Relaxed surfaces of Co3InC (Pm-3m)

Miller indices refer to the conventional cell with roughly a = 3.8 Å. A slab's termination, or an adsorbate's site, needn't be the most stable one. Unless it was free, the lattice is the bulk crystal's, which may come from another functional.

A (100) slab (3 C, 9 Co and 3 In atoms, net moment 9.4 μB), relaxed in r2SCAN with the first 5 atoms held:
15
Lattice="3.8259 0 0 0 3.8259 0 0 0 23.9047" pbc="T T F"
In 0 0 10.996
Co 1.913 1.913 10.996
Co 1.913 0 12.909
Co 0 1.913 12.909
C 1.913 1.913 12.909
In 0 0 7.008
Co 1.913 1.913 7.274
Co 1.913 0 9.08
Co 0 1.913 9.08
C 1.913 1.913 9.084
In 0 0 14.823
Co 1.913 1.913 14.826
Co 1.913 0 16.666
Co 0 1.913 16.666
C 1.913 1.913 16.784

A (111) slab (10 C, 30 Co and 10 In atoms, net moment 35.2 μB), relaxed in r2SCAN:
50
Lattice="5.4106 0 0 0 9.3714 0 0 0 25.3843" pbc="T T F"
C 0 0.004 7.369
In 0 3.137 8.015
In 2.705 7.803 8.063
Co 1.309 0.747 8.317
Co 4.102 0.747 8.317
Co 2.705 3.185 8.333
Co 1.424 5.431 8.334
Co 3.987 5.431 8.334
Co 0 7.882 8.336
C 2.705 1.578 9.342
C 0 6.223 9.307
Co 2.705 9.366 10.439
In 0 0 10.53
Co 1.345 2.348 10.466
Co 4.065 2.348 10.466
Co 0 4.693 10.492
Co 1.35 7.021 10.461
Co 4.061 7.021 10.461
In 2.705 4.685 10.551
C 0 3.131 11.583
C 2.705 7.802 11.554
Co 0 1.562 12.692
In 2.705 1.562 12.692
Co 1.354 3.905 12.706
Co 4.057 3.905 12.706
In 0 6.248 12.692
Co 2.705 6.248 12.692
Co 1.354 8.59 12.679
Co 4.057 8.59 12.679
C 2.705 4.693 13.831
C 0 9.364 13.801
In 2.705 7.81 14.833
Co 1.345 0.776 14.918
Co 4.065 0.776 14.918
In 0 3.123 14.854
Co 2.705 3.129 14.946
Co 1.35 5.474 14.923
Co 4.061 5.474 14.923
Co 0 7.802 14.893
C 2.705 1.545 16.042
C 0 6.272 16.077
Co 0 4.613 17.049
Co 1.424 7.064 17.05
Co 3.987 7.064 17.05
Co 1.309 2.376 17.068
Co 4.102 2.376 17.068
Co 2.705 9.31 17.052
In 2.705 4.693 17.321
In 0 9.358 17.37
C 0 3.12 18.015

A (110) slab (8 C, 24 Co and 8 In atoms, net moment 28.1 μB), relaxed in r2SCAN:
40
Lattice="5.4106 0 0 0 7.6517 0 0 0 25.1612" pbc="T T F"
Co 1.263 5.739 7.372
Co 4.148 5.739 7.372
In 0 0.161 8.357
In 0 3.664 8.357
C 2.705 5.739 8.511
Co 2.705 0.053 8.633
C 2.705 1.913 8.558
Co 2.705 3.773 8.633
Co 1.326 1.913 9.826
Co 4.084 1.913 9.826
Co 1.365 5.739 9.91
Co 4.045 5.739 9.91
Co 0 0.007 11.19
C 0 1.913 11.229
Co 0 3.819 11.19
C 0 5.739 11.209
In 2.705 0.003 11.254
In 2.705 3.823 11.254
Co 1.365 1.913 12.563
Co 4.045 1.913 12.563
Co 1.34 5.739 12.599
Co 4.07 5.739 12.599
In 0 3.829 13.907
C 2.705 5.739 13.932
In 0 7.648 13.907
C 2.705 1.913 13.952
Co 2.705 3.833 13.972
Co 2.705 7.644 13.972
Co 1.34 1.913 15.252
Co 4.071 1.913 15.252
Co 1.379 5.739 15.335
Co 4.032 5.739 15.335
Co 0 3.879 16.529
Co 0 7.599 16.529
C 0 1.913 16.65
C 0 5.739 16.603
In 2.705 3.987 16.804
In 2.705 7.49 16.804
Co 1.442 1.913 17.789
Co 3.968 1.913 17.789

A (310) slab (18 C, 54 Co and 18 In atoms, net moment 59.2 μB), relaxed in r2SCAN:
90
Lattice="7.6517 0 0 0 12.0984 0 0 0 25.2286" pbc="T T F"
Co 5.739 4.182 7.52
Co 1.913 9.762 7.503
In 4.09 8.395 7.578
In 7.388 8.395 7.578
C 5.739 2.296 7.731
C 1.913 2.303 7.806
Co 0.029 2.392 7.906
Co 3.797 2.392 7.906
Co 1.913 7.028 8.428
Co 1.913 0.608 8.478
Co 5.739 0.575 8.455
Co 5.739 6.596 8.458
In 0.18 4.977 8.774
In 3.646 4.977 8.774
C 5.739 10.841 8.918
Co 3.85 10.816 9
Co 7.628 10.816 9
C 1.913 10.898 8.956
Co 1.913 3.05 9.523
Co 5.739 3.029 9.577
Co 5.739 9.086 9.608
Co 1.913 9.123 9.757
In 3.833 1.163 10.214
In 7.645 1.163 10.214
C 1.913 7.293 10.238
Co 3.831 7.3 10.227
C 5.739 7.262 10.178
Co 7.646 7.3 10.227
Co 1.913 5.455 10.744
Co 5.739 5.447 10.782
Co 1.913 11.491 10.815
Co 5.739 11.464 10.794
Co 0.008 3.646 11.326
Co 3.818 3.646 11.326
C 5.739 3.639 11.37
C 1.913 3.653 11.363
In 3.849 9.679 11.453
In 7.629 9.679 11.453
Co 1.913 1.829 11.967
Co 5.739 1.819 12.001
Co 5.739 7.848 12.043
Co 1.913 7.852 12.068
Co 0 0 12.614
C 1.913 0.008 12.622
Co 3.826 0 12.614
In 0 6.049 12.614
In 3.826 6.049 12.614
C 5.739 12.091 12.606
Co 5.739 4.246 13.16
Co 1.913 4.251 13.185
Co 1.913 10.279 13.228
Co 5.739 10.27 13.261
In 0.023 2.419 13.775
In 3.803 2.419 13.775
C 5.739 8.446 13.866
C 1.913 8.459 13.858
Co 3.834 8.453 13.902
Co 7.644 8.453 13.902
Co 1.913 0.634 14.434
Co 5.739 0.607 14.414
Co 1.913 6.651 14.446
Co 5.739 6.643 14.485
Co 0.005 4.798 15.001
Co 3.82 4.798 15.001
C 5.739 4.805 14.99
In 0.007 10.935 15.014
In 3.819 10.935 15.014
C 1.913 4.836 15.05
Co 5.739 2.976 15.471
Co 1.913 3.012 15.62
Co 5.739 9.048 15.706
Co 1.913 9.07 15.652
Co 0.024 1.282 16.229
Co 3.802 1.282 16.229
C 5.739 1.2 16.272
C 1.913 1.258 16.311
In 4.006 7.122 16.455
In 7.472 7.122 16.455
Co 5.739 5.071 16.801
Co 1.913 5.502 16.771
Co 1.913 11.523 16.774
Co 5.739 11.49 16.75
Co 3.855 9.707 17.322
Co 7.623 9.707 17.322
C 5.739 9.795 17.422
C 1.913 9.802 17.498
Co 5.739 2.336 17.726
In 0.264 3.703 17.651
In 3.562 3.703 17.651
Co 1.913 7.917 17.708
